Relaxed surfaces of NbGaGe (Fdd2)

Miller indices refer to the conventional cell with roughly a = 5.1 Å, b = 9.0 Å, c = 8.7 Å. A slab's termination, or an adsorbate's site, needn't be the most stable one. Unless it was free, the lattice is the bulk crystal's, which may come from another functional.

A (111) slab (8 Ga, 8 Ge and 8 Nb atoms), relaxed in r2SCAN with the first 10 atoms held:
24
Lattice="5.1252 0 0 -2.5964 9.6905 0 0 0 22.6454" pbc="T T F"
Ga 3.895 1.467 10.018
Ga 0.034 6.312 10.018
Ga 1.332 3.386 11.001
Ga 2.596 8.231 11.001
Ge 3.895 4.014 11.323
Ge 0.034 8.86 11.323
Ge 0.068 1.088 12.306
Ge 1.332 5.933 12.306
Nb 2.63 1.721 12.63
Nb -1.231 6.567 12.63
Ge 4.264 1.332 7.592
Ge 2.495 3.309 8.35
Ge -1.402 7.958 8.432
Nb -0.023 3.669 8.79
Nb 1.214 8.66 8.771
Nb 1.315 0.823 9.575
Nb 2.617 5.669 9.761
Nb 1.311 8.473 13.548
Nb 0.04 3.621 13.577
Ga -1.259 9.129 13.924
Ga 2.633 4.308 14.007
Ga 0.737 6.124 14.788
Ga 4.229 1.179 14.858
Ge 1.571 2.181 15.264

A (111) slab (8 Ga, 8 Ge and 8 Nb atoms), relaxed in r2SCAN with the first 13 atoms held:
24
Lattice="5.1252 0 0 -2.5964 9.6905 0 0 0 22.6454" pbc="T T F"
Ge 4.264 1.332 6.342
Ge 2.495 3.309 7.1
Ge -1.402 7.958 7.182
Nb -0.023 3.669 7.54
Nb 1.214 8.66 7.521
Nb 1.315 0.823 8.325
Nb 2.617 5.669 8.511
Ga 3.895 1.467 8.768
Ga 0.034 6.312 8.768
Ga 1.332 3.386 9.751
Ga 2.596 8.231 9.751
Ge 3.895 4.014 10.073
Ge 0.034 8.86 10.073
Ge 0.111 1.104 10.99
Ge 1.36 5.91 10.963
Nb 2.666 1.749 11.465
Nb -1.215 6.618 11.497
Nb 0.062 3.613 12.316
Nb 1.333 8.469 12.282
Ga -1.238 9.179 12.697
Ga 2.658 4.312 12.759
Ga 0.866 6.102 13.466
Ga 4.346 1.16 13.577
Ge 1.584 2.173 14.041

A (111) slab (8 Ga, 8 Ge and 8 Nb atoms), relaxed in r2SCAN with the first 15 atoms held:
24
Lattice="5.1252 0 0 -2.5964 9.6905 0 0 0 22.6454" pbc="T T F"
Ge 1.571 2.181 6.132
Ga 4.229 1.179 6.538
Ga 0.737 6.124 6.607
Ga 2.633 4.308 7.389
Ga -1.259 9.129 7.472
Nb 0.04 3.621 7.819
Nb 1.311 8.473 7.848
Nb 2.63 1.721 8.765
Nb -1.231 6.567 8.765
Ge 0.068 1.088 9.09
Ge 1.332 5.933 9.09
Ge 3.895 4.014 10.073
Ge 0.034 8.86 10.073
Ga 1.332 3.386 10.395
Ga 2.596 8.231 10.395
Ga 3.829 1.476 11.198
Nb 2.629 5.674 11.644
Ga 0.078 6.257 11.692
Nb 1.271 0.825 11.824
Nb -0.041 3.623 12.602
Nb 1.212 8.678 12.603
Ge 2.468 3.326 13.048
Ge -1.422 7.965 12.954
Ge 4.15 1.349 13.671

A (111) slab with H added as an adsorbate (8 Ga, 8 Ge, 1 H and 8 Nb atoms), relaxed in r2SCAN with the first 13 atoms held:
25
Lattice="5.1252 0 0 2.5288 9.6905 0 0 0 22.6454" pbc="T T F"
Ge 4.264 1.332 6.342
Ge 2.495 3.309 7.1
Ge 3.723 7.958 7.182
Nb 5.102 3.669 7.54
Nb 6.339 8.66 7.521
Nb 1.315 0.823 8.325
Nb 2.617 5.669 8.511
Ga 3.895 1.467 8.768
Ga 5.159 6.312 8.768
Ga 1.332 3.386 9.751
Ga 2.596 8.231 9.751
Ge 3.895 4.014 10.073
Ge 5.159 8.86 10.073
Ge 5.232 1.097 11.003
Ge 6.477 5.947 10.988
Nb 3.907 6.605 11.403
Nb 2.667 1.717 11.459
Nb 5.144 3.64 12.345
Nb 6.456 8.477 12.301
Ga 2.599 4.308 12.701
Ga 3.88 9.159 12.721
Ga 5.679 6.011 13.471
Ga 4.335 1.172 13.596
H 6.546 7.369 13.948
Ge 1.6 2.153 14.058

A (111) slab with H added as an adsorbate (8 Ga, 8 Ge, 1 H and 8 Nb atoms), relaxed in r2SCAN with the first 13 atoms held:
25
Lattice="5.1252 0 0 2.5288 9.6905 0 0 0 22.6454" pbc="T T F"
Ge 4.264 1.332 6.342
Ge 2.495 3.309 7.1
Ge 3.723 7.958 7.182
Nb 5.102 3.669 7.54
Nb 6.339 8.66 7.521
Nb 1.315 0.823 8.325
Nb 2.617 5.669 8.511
Ga 3.895 1.467 8.768
Ga 5.159 6.312 8.768
Ga 1.332 3.386 9.751
Ga 2.596 8.231 9.751
Ge 3.895 4.014 10.073
Ge 5.159 8.86 10.073
Ge 5.246 1.116 10.997
Ge 6.472 5.937 10.966
Nb 2.674 1.736 11.441
Nb 3.897 6.56 11.409
Nb 5.176 3.669 12.329
Nb 6.407 8.52 12.352
Ga 2.648 4.349 12.736
Ga 3.883 9.092 12.771
Ga 5.956 6.146 13.468
Ga 4.355 1.202 13.581
Ge 1.638 2.205 13.932
H 5.374 8.805 13.858

A (111) slab with H added as an adsorbate (8 Ga, 8 Ge, 1 H and 8 Nb atoms), relaxed in r2SCAN with the first 13 atoms held:
25
Lattice="5.1252 0 0 2.5288 9.6905 0 0 0 22.6454" pbc="T T F"
Ge 4.264 1.332 6.342
Ge 2.495 3.309 7.1
Ge 3.723 7.958 7.182
Nb 5.102 3.669 7.54
Nb 6.339 8.66 7.521
Nb 1.315 0.823 8.325
Nb 2.617 5.669 8.511
Ga 3.895 1.467 8.768
Ga 5.159 6.312 8.768
Ga 1.332 3.386 9.751
Ga 2.596 8.231 9.751
Ge 3.895 4.014 10.073
Ge 5.159 8.86 10.073
Ge 6.483 5.918 10.944
Ge 5.227 1.118 10.987
Nb 2.651 1.723 11.452
Nb 3.907 6.621 11.465
Nb 6.452 8.456 12.283
Nb 5.156 3.628 12.366
Ga 3.87 9.178 12.676
Ga 2.67 4.257 12.831
Ga 6.037 6.078 13.449
Ga 4.34 1.169 13.568
H 4.158 3.991 13.908
Ge 1.607 2.021 14.089

A (111) slab with N added as an adsorbate (8 Ga, 8 Ge, 1 N and 8 Nb atoms), relaxed in r2SCAN with the first 13 atoms held:
25
Lattice="5.1252 0 0 2.5288 9.6905 0 0 0 22.6454" pbc="T T F"
Ge 4.264 1.332 6.342
Ge 2.495 3.309 7.1
Ge 3.723 7.958 7.182
Nb 5.102 3.669 7.54
Nb 6.339 8.66 7.521
Nb 1.315 0.823 8.325
Nb 2.617 5.669 8.511
Ga 3.895 1.467 8.768
Ga 5.159 6.312 8.768
Ga 1.332 3.386 9.751
Ga 2.596 8.231 9.751
Ge 3.895 4.014 10.073
Ge 5.159 8.86 10.073
Ge 5.258 1.066 10.956
Ge 6.526 5.923 11.032
Nb 2.695 1.76 11.486
Nb 3.954 6.6 11.482
Nb 6.458 8.47 12.266
Nb 5.11 3.65 12.359
Ga 3.895 9.169 12.733
Ga 2.442 4.354 13.001
N 4.14 5.268 13.122
Ga 4.364 1.145 13.577
Ga 5.747 6.306 13.757
Ge 1.595 2.104 14.06

A (111) slab with N added as an adsorbate (8 Ga, 8 Ge, 1 N and 8 Nb atoms), relaxed in r2SCAN with the first 15 atoms held:
25
Lattice="5.1252 0 0 2.5288 9.6905 0 0 0 22.6454" pbc="T T F"
Ge 1.571 2.181 6.132
Ga 4.229 1.179 6.538
Ga 5.862 6.124 6.607
Ga 2.633 4.308 7.389
Ga 3.866 9.129 7.472
Nb 5.165 3.621 7.819
Nb 6.436 8.473 7.848
Nb 2.63 1.721 8.765
Nb 3.895 6.567 8.765
Ge 5.193 1.088 9.09
Ge 6.457 5.933 9.09
Ge 3.895 4.014 10.073
Ge 5.159 8.86 10.073
Ga 1.332 3.386 10.395
Ga 2.596 8.231 10.395
Ga 3.814 1.476 11.211
Ga 5.182 6.248 11.443
Nb 1.246 0.863 11.8
Nb 2.594 5.667 11.839
Nb 5.112 3.619 12.604
Nb 6.598 8.52 12.703
Ge 2.49 3.238 13.089
Ge 4.116 8.241 13.227
N 2.658 7.058 13.333
Ge 4.26 1.323 13.672

A (111) slab (8 Ga, 8 Ge and 8 Nb atoms), relaxed in r2SCAN with the first 13 atoms held:
24
Lattice="5.1252 0 0 2.5288 9.6905 0 0 0 22.6454" pbc="T T F"
Ge 4.264 1.332 6.342
Ge 2.495 3.309 7.1
Ge 3.723 7.958 7.182
Nb 5.102 3.669 7.54
Nb 6.339 8.66 7.521
Nb 1.315 0.823 8.325
Nb 2.617 5.669 8.511
Ga 3.895 1.467 8.768
Ga 5.159 6.312 8.768
Ga 1.332 3.386 9.751
Ga 2.596 8.231 9.751
Ge 3.895 4.014 10.073
Ge 5.159 8.86 10.073
Ge 5.236 1.107 10.991
Ge 6.481 5.916 10.963
Nb 2.667 1.745 11.471
Nb 3.906 6.613 11.496
Nb 5.185 3.62 12.319
Nb 6.456 8.481 12.283
Ga 3.887 9.175 12.697
Ga 2.652 4.314 12.753
Ga 5.996 6.111 13.467
Ga 4.348 1.164 13.58
Ge 1.587 2.187 14.034
